Relaxed crystal structures

Y2ScZrO5N (P1), relaxed in r2SCAN:
{"group": "P1", "cell": {"a": 5.832, "b": 5.872, "c": 5.783, "alpha": 57.73, "beta": 58.27, "gamma": 56.87}, "sites": [["Zr", "1a", 0, 0, 0], ["Sc", "1a", 0.4886, 0.4802, 0.5157], ["Y", "1a", 0.2684, 0.2678, 0.2926], ["Y", "1a", 0.7759, 0.7609, 0.797], ["N", "1a", 0.1281, 0.3383, 0.7247], ["O", "1a", 0.7162, 0.1061, 0.3687], ["O", "1a", 0.3631, 0.6839, 0.1287], ["O", "1a", 0.2027, 0.8491, 0.6321], ["O", "1a", 0.6246, 0.1901, 0.8763], ["O", "1a", 0.8516, 0.6093, 0.2214]]}

Y2ScZrO5N (P-6m2), relaxed in r2SCAN:
{"group": "P-6m2", "cell": {"a": 3.612, "c": 12.205}, "sites": [["Zr", "1c", "1/3", "2/3", 0], ["N", "1a", 0, 0, 0], ["Sc", "1f", "2/3", "1/3", 0.5], ["O", "1b", 0, 0, 0.5], ["Y", "2g", 0, 0, 0.2517], ["O", "2h", "1/3", "2/3", 0.1727], ["O", "2i", "2/3", "1/3", 0.3325]]}

YScO3 (P63/mmc), relaxed in r2SCAN:
{"group": "P6_3/mmc", "cell": {"a": 3.565, "c": 12.27}, "sites": [["Y", "2a", 0, 0, 0], ["Sc", "2c", "1/3", "2/3", 0.25], ["O", "2b", 0, 0, 0.25], ["O", "4f", "1/3", "2/3", 0.0825]]}

Y2ScZrO5N (R3m), relaxed in r2SCAN:
{"group": "R3m", "cell": {"a": 3.596, "c": 37.078}, "sites": [["Zr", "3a", 0, 0, 0], ["Sc", "3a", 0, 0, 0.4997], ["Y", "3a", 0, 0, 0.7469], ["Y", "3a", 0, 0, 0.2453], ["N", "3a", 0, 0, 0.6723], ["O", "3a", 0, 0, 0.1721], ["O", "3a", 0, 0, 0.0581], ["O", "3a", 0, 0, 0.9436], ["O", "3a", 0, 0, 0.5561], ["O", "3a", 0, 0, 0.4454]]}
